Relaxed structures from a DFT study of interstitial Cl in amorphous In-Ga-Zn oxide (In:Ga:Zn = 3:2:1)

They can include metastable forms and reference structures, such as a clean host or a free molecule. Learned potentials proposed many of the starting structures, and made any amorphous part.

A periodic cell (ClGa24In36O102Zn12, charge -1), relaxed in r2SCAN:
175
Lattice="13.0718 0 0 0 13.0718 0 0 0 13.0718" pbc="T T T"
In 4.614 5.921 0.016
In 2.2 12.649 0.23
O 8.986 1.536 0.338
O 3.542 2.538 0.313
O 9.543 6.643 0.318
O 2.235 10.547 0.299
O 4.399 12.896 0.347
In 12.633 2.647 0.441
O 11.004 3.862 0.409
Ga 11.119 5.686 0.528
Ga 5.976 8.814 0.472
Zn 9.752 8.535 0.613
O 7.841 9.161 0.655
Zn 9.159 3.427 0.812
O 6.607 6.33 0.85
Ga 4.838 1.482 1.171
Ga 2.397 3.671 1.249
Ga 1.092 9.394 1.17
O 11.723 0.915 1.261
O 3.057 5.473 1.309
Ga 5.488 11.719 1.347
O 7.244 12.261 1.397
O 12.672 10.541 1.646
O 1.041 7.622 1.707
Cl 5.978 3.418 2.131
O 1.881 0.186 2.204
O 0.602 3.239 2.191
O 11.637 6.008 2.254
O 5.673 8.818 2.296
O 9.854 9.048 2.526
O 4.258 11.126 2.504
O 8.828 4.206 2.565
In 7.195 5.572 2.743
O 5.014 0.845 2.93
O 3.016 3.371 3.032
In 7.681 9.097 3.034
O 1.954 9.775 2.981
Zn 8.309 12.689 3.021
Ga 11.424 0.67 3.071
O 10.298 12.305 3.064
Ga 4.015 9.309 3.165
In 11.255 10.392 3.223
In 1.173 11.672 3.335
In 12.627 4.617 3.487
In 3.453 5.614 3.51
O 8.383 7.061 3.479
O 11.086 2.445 3.619
In 1.468 1.879 3.67
In 10.52 7.164 3.676
O 3.291 7.674 3.683
O 8.251 1.421 3.833
Ga 9.304 2.949 3.775
In 1.152 7.902 3.841
O 5.526 5.627 3.91
O 7.622 11.077 3.875
O 12.99 0.48 4.068
O 1.282 5.768 4.144
O 12.153 8.512 4.109
In 4.563 2.562 4.248
In 4.302 12.292 4.217
O 12.645 11.126 4.634
O 11.269 5.457 4.845
O 4.452 10.065 4.83
O 3.064 1.237 4.872
O 0.317 3.252 5.103
O 7.295 8.856 5.165
O 2.368 11.688 5.165
O 3.553 4.506 5.451
Zn 8.028 7.157 5.616
Ga 7.872 10.604 5.637
O 5.931 2.902 5.739
O 9.474 3.133 5.655
In 7.65 1.666 5.818
In 11.531 2.471 5.838
O 9.911 7.518 5.856
Zn 12.589 9.561 5.885
Zn 2.79 9.851 5.885
Ga 12.679 12.604 5.891
In 1.541 4.786 6.048
In 5.525 5.175 5.999
O 1.309 8.638 6.031
Zn 5.53 9.029 6.025
O 11.039 0.439 6.078
O 7.563 5.433 6.174
O 9.615 10.43 6.194
O 4.966 12.817 6.165
O 7.894 12.667 6.322
Ga 11.365 6.404 6.447
O 5.13 7.204 6.403
In 2.833 0.075 6.653
O 0.796 0.661 6.774
O 13.057 5.75 7.094
O 12.331 11.208 7.144
O 11.931 8.198 7.209
O 6.683 10.456 7.248
In 9.916 12.194 7.246
Ga 6.283 12.264 7.282
In 8.785 4.338 7.351
O 3.881 9.264 7.496
In 9.966 8.842 7.625
O 8.033 2.421 7.743
O 10.434 5.509 7.835
O 11.934 2.691 7.944
O 2 3.963 7.918
Ga 4.187 7.34 7.93
In 0.722 7.698 7.965
O 3.121 1.493 8.177
In 0.915 2.164 8.243
O 4.888 5.232 8.169
O 8.112 8.096 8.315
In 4 3.345 8.366
O 2.519 6.752 8.377
O 2.896 11.947 8.457
O 6.581 0.015 8.877
Ga 3.657 10.353 8.947
O 10.328 10.585 8.899
O 9.396 0.179 8.952
In 11.965 4.747 9.037
Ga 12.154 11.083 8.97
Ga 7.016 1.786 9.113
In 6.716 9.277 9.274
O 8.09 4.951 9.357
In 10.814 1.525 9.542
O 5.734 3.025 9.498
O 5.223 7.643 9.501
O 12.204 12.86 9.527
Zn 8.884 6.816 9.642
Ga 2.965 0.269 9.747
O 0.061 6.529 9.693
O 10.443 7.88 9.837
O 13.035 9.715 9.807
O 5.258 10.686 9.826
In 1.901 5.345 9.854
In 6.12 5.657 9.854
Zn 8.108 12.185 9.9
O 10.457 3.545 10.023
O 1.325 1.19 10.084
O 0.405 3.725 10.1
O 2.736 9.264 10.082
O 3.042 3.523 10.468
O 4.47 0.86 10.631
O 8.089 2.069 10.65
Zn 9.82 9.608 10.584
O 8.042 10.338 10.647
Ga 8.79 3.806 10.677
Zn 3.769 7.963 10.957
O 7.483 6.95 11.056
In 12.191 7.948 11.063
Ga 13.029 0.293 11.156
O 2.772 12.065 11.215
Ga 1.536 2.814 11.337
In 1.467 10.296 11.341
In 5.04 12.079 11.427
In 4.779 2.795 11.466
O 11.45 1.282 11.627
O 5.421 4.804 11.608
O 2.736 6.34 11.553
O 7.207 12.674 11.606
O 0.1 11.814 12.102
O 10.833 9.277 12.249
Ga 7.587 1.262 12.284
O 8.356 4.357 12.345
O 12.329 6.263 12.379
O 0.705 8.597 12.358
O 0.993 1.377 12.517
Ga 7.924 6.141 12.628
O 4.719 7.926 12.622
O 1.215 4.041 12.822
In 7.997 11.097 12.82
O 9.992 11.854 12.81
O 6.061 1.948 12.874
O 5.74 10.598 12.897
Ga 10.469 0.516 13.048
Zn 11.718 10.864 13.009
In 1.241 6.488 13.06

A periodic cell (ClGa24In36O102Zn12, charge -1), relaxed in HSE06:
175
Lattice="13.0718 0 0 0 13.0718 0 0 0 13.0718" pbc="T T T"
In 4.653 5.925 0.045
In 2.171 12.642 0.234
O 8.98 1.544 0.308
O 3.533 2.553 0.315
O 9.554 6.644 0.308
O 2.228 10.549 0.302
O 11.024 3.873 0.393
O 4.377 12.906 0.357
In 12.639 2.655 0.47
Ga 11.135 5.696 0.505
Ga 5.972 8.864 0.47
Zn 9.74 8.542 0.587
O 7.836 9.19 0.641
Zn 9.183 3.427 0.806
O 6.634 6.255 0.869
Ga 4.816 1.493 1.174
Ga 1.086 9.396 1.169
O 11.699 0.934 1.255
Ga 2.405 3.689 1.257
O 3.114 5.463 1.329
Ga 5.479 11.75 1.356
O 7.24 12.252 1.418
O 12.661 10.523 1.633
O 1.059 7.621 1.693
O 1.839 0.159 2.202
O 0.59 3.24 2.208
Cl 5.97 3.384 2.183
O 11.648 6.002 2.234
O 5.691 8.821 2.292
O 9.859 9.034 2.519
O 4.279 11.118 2.522
O 8.82 4.161 2.578
In 7.212 5.539 2.76
O 4.979 0.827 2.926
O 2.998 3.35 3.035
In 7.691 9.076 3.033
O 1.949 9.772 2.98
Zn 8.321 12.663 3.045
Ga 11.436 0.64 3.062
O 10.313 12.28 3.058
Ga 4.028 9.304 3.165
In 11.265 10.373 3.205
In 1.172 11.656 3.356
In 12.641 4.637 3.485
In 3.48 5.612 3.512
O 8.4 7.042 3.467
O 11.072 2.388 3.647
In 10.537 7.168 3.649
O 3.299 7.664 3.64
In 1.451 1.861 3.662
Ga 9.308 2.915 3.793
In 1.17 7.885 3.817
O 8.245 1.403 3.86
O 5.546 5.623 3.919
O 7.659 11.035 3.888
O 12.986 0.467 4.083
O 1.297 5.757 4.134
O 12.169 8.501 4.085
In 4.539 2.542 4.246
In 4.278 12.284 4.221
O 12.633 11.115 4.623
O 11.269 5.483 4.808
O 4.442 10.046 4.833
O 3.041 1.23 4.868
O 0.294 3.241 5.087
O 7.288 8.823 5.161
O 2.369 11.683 5.176
O 3.553 4.514 5.436
Zn 8.056 7.128 5.592
Ga 7.869 10.553 5.644
O 5.911 2.901 5.712
O 9.492 3.111 5.673
In 7.619 1.686 5.817
In 11.539 2.411 5.839
O 9.92 7.528 5.862
Zn 12.631 9.534 5.87
Zn 2.791 9.84 5.899
Ga 12.703 12.558 5.925
In 1.544 4.731 6.014
In 5.521 5.168 6.004
O 1.337 8.581 5.992
Zn 5.52 8.997 6.012
O 4.949 12.811 6.149
O 11.07 0.384 6.158
O 7.554 5.424 6.191
O 9.601 10.443 6.23
O 7.873 12.699 6.321
Ga 11.357 6.392 6.424
O 5.093 7.186 6.407
In 2.835 0.082 6.66
O 0.809 0.665 6.767
O 13.066 5.719 7.035
O 11.948 8.173 7.197
O 6.673 10.467 7.228
O 12.545 11.135 7.154
In 9.826 12.219 7.26
Ga 6.271 12.271 7.263
In 8.784 4.333 7.353
O 3.87 9.263 7.52
In 9.995 8.844 7.63
O 7.983 2.445 7.732
O 10.456 5.468 7.801
O 11.959 2.672 7.939
O 1.982 3.953 7.904
In 0.736 7.592 7.868
Ga 4.192 7.341 7.952
O 3.125 1.506 8.179
In 0.927 2.15 8.238
O 4.896 5.228 8.179
O 8.125 8.151 8.335
In 3.964 3.372 8.407
O 2.53 6.755 8.425
O 2.926 11.967 8.467
O 10.368 10.62 8.848
O 6.564 0.034 8.852
Ga 12.191 11.101 8.945
O 9.383 0.198 8.973
In 11.964 4.723 9.02
Ga 3.66 10.364 8.963
Ga 6.979 1.804 9.106
In 6.718 9.309 9.274
O 8.093 4.968 9.353
In 10.835 1.51 9.527
O 5.697 3.028 9.51
O 5.242 7.652 9.505
O 12.225 12.876 9.514
O 0.037 6.529 9.647
Zn 8.863 6.863 9.663
Ga 2.965 0.287 9.754
O 10.444 7.915 9.814
O 5.266 10.703 9.833
In 1.873 5.371 9.889
In 6.121 5.658 9.863
O 12.997 9.781 9.906
Zn 8.064 12.228 9.917
O 10.443 3.522 9.98
O 1.327 1.215 10.088
O 0.401 3.764 10.117
O 2.761 9.304 10.131
O 3.024 3.548 10.483
O 4.463 0.871 10.649
O 8.042 2.088 10.642
Zn 9.844 9.664 10.554
O 8.052 10.372 10.637
Ga 8.788 3.801 10.654
Zn 3.779 7.967 10.972
In 12.197 7.977 11.032
O 7.481 6.927 11.074
Ga 13.031 0.311 11.155
O 2.761 12.086 11.226
Ga 1.518 2.845 11.351
In 1.46 10.312 11.359
In 5.013 12.091 11.44
In 4.762 2.808 11.477
O 11.436 1.269 11.604
O 5.391 4.818 11.602
O 2.712 6.364 11.563
O 7.179 12.694 11.629
O 0.122 11.861 12.138
O 10.826 9.292 12.23
Ga 7.562 1.292 12.28
O 8.386 4.351 12.327
O 12.328 6.294 12.352
O 0.694 8.609 12.361
O 0.973 1.416 12.515
Ga 7.938 6.12 12.637
O 4.766 7.912 12.624
O 1.213 4.069 12.85
In 7.992 11.127 12.827
O 9.984 11.866 12.811
O 6.043 1.972 12.887
O 5.726 10.629 12.903
Ga 10.462 0.527 13.03
In 1.225 6.515 13.045
Zn 11.72 10.871 12.989
